Relaxed surfaces of Fe3Co14Ni6B6 (R-3m)

Miller indices refer to the conventional cell with roughly a = 7.3 Å, c = 18.0 Å. A slab's termination, or an adsorbate's site, needn't be the most stable one. Unless it was free, the lattice is the bulk crystal's, which may come from another functional.

A (0001) slab (12 B, 28 Co, 6 Fe and 12 Ni atoms, net moment 54.9 μB), relaxed in RPBE:
58
Lattice="7.4192 0 0 -3.7096 6.4252 0 0 0 24.9567" pbc="T T F"
Co 0 2.11 7.213
Co -1.882 5.37 7.213
Co 1.882 5.37 7.213
Ni 3.71 0.669 7.345
Ni 2.434 2.878 7.345
Ni 4.985 2.878 7.345
B 1.681 0.971 7.683
B 5.738 0.971 7.683
B 3.71 4.484 7.683
Fe 0 4.283 8.081
Co 0 0 8.431
Co -1.2 2.147 9.404
Co 1.2 2.147 9.404
Fe 3.71 2.142 9.406
Co -2.45 4.312 9.404
Co 2.45 4.312 9.404
Co -1.25 6.391 9.404
Co 1.25 6.391 9.404
Co 0 4.283 10.386
Fe 0 0 10.858
B -1.661 3.324 11.112
B 1.661 3.324 11.112
B 0 6.201 11.112
Ni 2.446 1.412 11.47
Ni 4.974 1.412 11.47
Ni 3.71 3.601 11.47
Co 0 2.23 11.758
Co -1.779 5.31 11.758
Co 1.779 5.31 11.758
Co -1.779 3.256 13.198
Co 1.779 3.256 13.198
Co 0 6.337 13.198
Ni 1.264 0.73 13.487
Ni 6.155 0.73 13.487
Ni 3.71 4.966 13.487
B 0 2.365 13.845
B -1.661 5.242 13.845
B 1.661 5.242 13.845
Fe 3.71 2.142 14.098
Co 0 4.283 14.57
Fe 0 0 15.551
Co -1.25 2.176 15.552
Co 1.25 2.176 15.552
Co -2.45 4.254 15.552
Co 2.45 4.254 15.552
Co -1.2 6.42 15.552
Co 1.2 6.42 15.552
Co 3.71 2.142 16.525
Fe 0 4.283 16.876
B 2.028 1.171 17.273
B 5.391 1.171 17.273
B 3.71 4.083 17.273
Ni 0 1.473 17.611
Ni -2.434 5.689 17.611
Ni 2.434 5.689 17.611
Co 3.71 0.032 17.743
Co 1.882 3.197 17.743
Co 5.537 3.197 17.743

A (0001) slab with H added as an adsorbate (12 B, 28 Co, 6 Fe, 1 H and 12 Ni atoms, net moment 54.8 μB), relaxed in RPBE with the first 39 atoms held:
59
Lattice="7.4192 0 0 -3.7096 6.4252 0 0 0 24.9567" pbc="T T F"
Co 0 2.11 5.963
Co -1.882 5.37 5.963
Co 1.882 5.37 5.963
Ni 3.71 0.669 6.095
Ni 2.434 2.878 6.095
Ni 4.985 2.878 6.095
B 1.681 0.971 6.433
B 5.738 0.971 6.433
B 3.71 4.484 6.433
Fe 0 4.283 6.831
Co 0 0 7.181
Co -1.2 2.147 8.154
Co 1.2 2.147 8.154
Fe 3.71 2.142 8.156
Co -2.45 4.312 8.154
Co 2.45 4.312 8.154
Co -1.25 6.391 8.154
Co 1.25 6.391 8.154
Co 0 4.283 9.136
Fe 0 0 9.608
B -1.661 3.324 9.862
B 1.661 3.324 9.862
B 0 6.201 9.862
Ni 2.446 1.412 10.22
Ni 4.974 1.412 10.22
Ni 3.71 3.601 10.22
Co 0 2.23 10.508
Co -1.779 5.31 10.508
Co 1.779 5.31 10.508
Co -1.779 3.256 11.948
Co 1.779 3.256 11.948
Co 0 6.337 11.948
Ni 1.264 0.73 12.237
Ni 6.155 0.73 12.237
Ni 3.71 4.966 12.237
B 0 2.365 12.595
B -1.661 5.242 12.595
B 1.661 5.242 12.595
Fe 3.71 2.142 12.848
Co 0 4.286 13.324
Fe 0 0.012 14.304
Co 1.26 2.178 14.286
Co 6.159 2.178 14.286
Co -2.451 4.259 14.309
Co 2.451 4.259 14.309
Co -1.195 6.422 14.301
Co 1.195 6.422 14.301
Co 3.71 2.151 15.283
Fe 0 4.317 15.632
B 2.026 1.181 16.014
B 5.393 1.181 16.014
B 3.71 4.063 16.058
Ni 0 1.465 16.387
Ni -2.435 5.696 16.354
Ni 2.435 5.696 16.354
Co 3.71 0.057 16.514
Co 1.864 3.198 16.506
Co 5.555 3.198 16.506
H 0 3.105 17.053

A (0001) slab with H added as an adsorbate (12 B, 28 Co, 6 Fe, 1 H and 12 Ni atoms, net moment 54.9 μB), relaxed in RPBE with the first 39 atoms held:
59
Lattice="7.4192 0 0 -3.7096 6.4252 0 0 0 24.9567" pbc="T T F"
Co 0 2.11 5.963
Co -1.882 5.37 5.963
Co 1.882 5.37 5.963
Ni 3.71 0.669 6.095
Ni 2.434 2.878 6.095
Ni 4.985 2.878 6.095
B 1.681 0.971 6.433
B 5.738 0.971 6.433
B 3.71 4.484 6.433
Fe 0 4.283 6.831
Co 0 0 7.181
Co -1.2 2.147 8.154
Co 1.2 2.147 8.154
Fe 3.71 2.142 8.156
Co -2.45 4.312 8.154
Co 2.45 4.312 8.154
Co -1.25 6.391 8.154
Co 1.25 6.391 8.154
Co 0 4.283 9.136
Fe 0 0 9.608
B -1.661 3.324 9.862
B 1.661 3.324 9.862
B 0 6.201 9.862
Ni 2.446 1.412 10.22
Ni 4.974 1.412 10.22
Ni 3.71 3.601 10.22
Co 0 2.23 10.508
Co -1.779 5.31 10.508
Co 1.779 5.31 10.508
Co -1.779 3.256 11.948
Co 1.779 3.256 11.948
Co 0 6.337 11.948
Ni 1.264 0.73 12.237
Ni 6.155 0.73 12.237
Ni 3.71 4.966 12.237
B 0 2.365 12.595
B -1.661 5.242 12.595
B 1.661 5.242 12.595
Fe 3.71 2.142 12.848
Co -0.002 4.284 13.33
Fe 7.415 0.002 14.297
Co -1.253 2.181 14.298
Co 1.254 2.177 14.295
Co -2.448 4.254 14.304
Co 2.451 4.251 14.295
Co -1.198 6.418 14.304
Co 1.194 6.42 14.298
Co 3.71 2.142 15.283
Fe -0.021 4.295 15.643
B 2.032 1.186 16.026
B 5.39 1.172 16.01
B 3.699 4.073 16.026
Ni -0.004 1.459 16.351
Ni -2.434 5.688 16.354
Ni 2.444 5.699 16.351
Co 3.706 0.045 16.516
Co 1.865 3.206 16.494
Co 5.523 3.193 16.516
H 0.56 3.96 17.244

A (0001) slab with OH added as an adsorbate (12 B, 28 Co, 6 Fe, 1 H, 12 Ni and 1 O atoms, net moment 54.8 μB), relaxed in RPBE with the first 39 atoms held:
60
Lattice="7.4192 0 0 -3.7096 6.4252 0 0 0 24.9567" pbc="T T F"
Co 0 2.11 5.963
Co -1.882 5.37 5.963
Co 1.882 5.37 5.963
Ni 3.71 0.669 6.095
Ni 2.434 2.878 6.095
Ni 4.985 2.878 6.095
B 1.681 0.971 6.433
B 5.738 0.971 6.433
B 3.71 4.484 6.433
Fe 0 4.283 6.831
Co 0 0 7.181
Co -1.2 2.147 8.154
Co 1.2 2.147 8.154
Fe 3.71 2.142 8.156
Co -2.45 4.312 8.154
Co 2.45 4.312 8.154
Co -1.25 6.391 8.154
Co 1.25 6.391 8.154
Co 0 4.283 9.136
Fe 0 0 9.608
B -1.661 3.324 9.862
B 1.661 3.324 9.862
B 0 6.201 9.862
Ni 2.446 1.412 10.22
Ni 4.974 1.412 10.22
Ni 3.71 3.601 10.22
Co 0 2.23 10.508
Co -1.779 5.31 10.508
Co 1.779 5.31 10.508
Co -1.779 3.256 11.948
Co 1.779 3.256 11.948
Co 0 6.337 11.948
Ni 1.264 0.73 12.237
Ni 6.155 0.73 12.237
Ni 3.71 4.966 12.237
B 0 2.365 12.595
B -1.661 5.242 12.595
B 1.661 5.242 12.595
Fe 3.71 2.142 12.848
Co -0.004 4.281 13.331
Co 1.252 2.179 14.314
Co 6.159 2.177 14.291
Co 4.965 4.245 14.291
Co 2.444 4.251 14.293
Co -1.196 6.419 14.314
Co 1.194 6.416 14.293
Fe 3.704 6.422 14.304
Co 3.686 2.128 15.269
Fe -0.097 4.227 15.638
B 5.39 1.166 15.974
B 3.705 4.084 15.974
B 2.065 1.192 16.062
Ni 0.008 1.488 16.353
Ni -2.416 5.688 16.353
Ni 2.519 5.737 16.374
Co 3.736 0.021 16.538
Co 5.456 3.149 16.528
Co 1.887 3.224 16.538
O 0.783 4.735 17.541
H 0.346 4.483 18.373
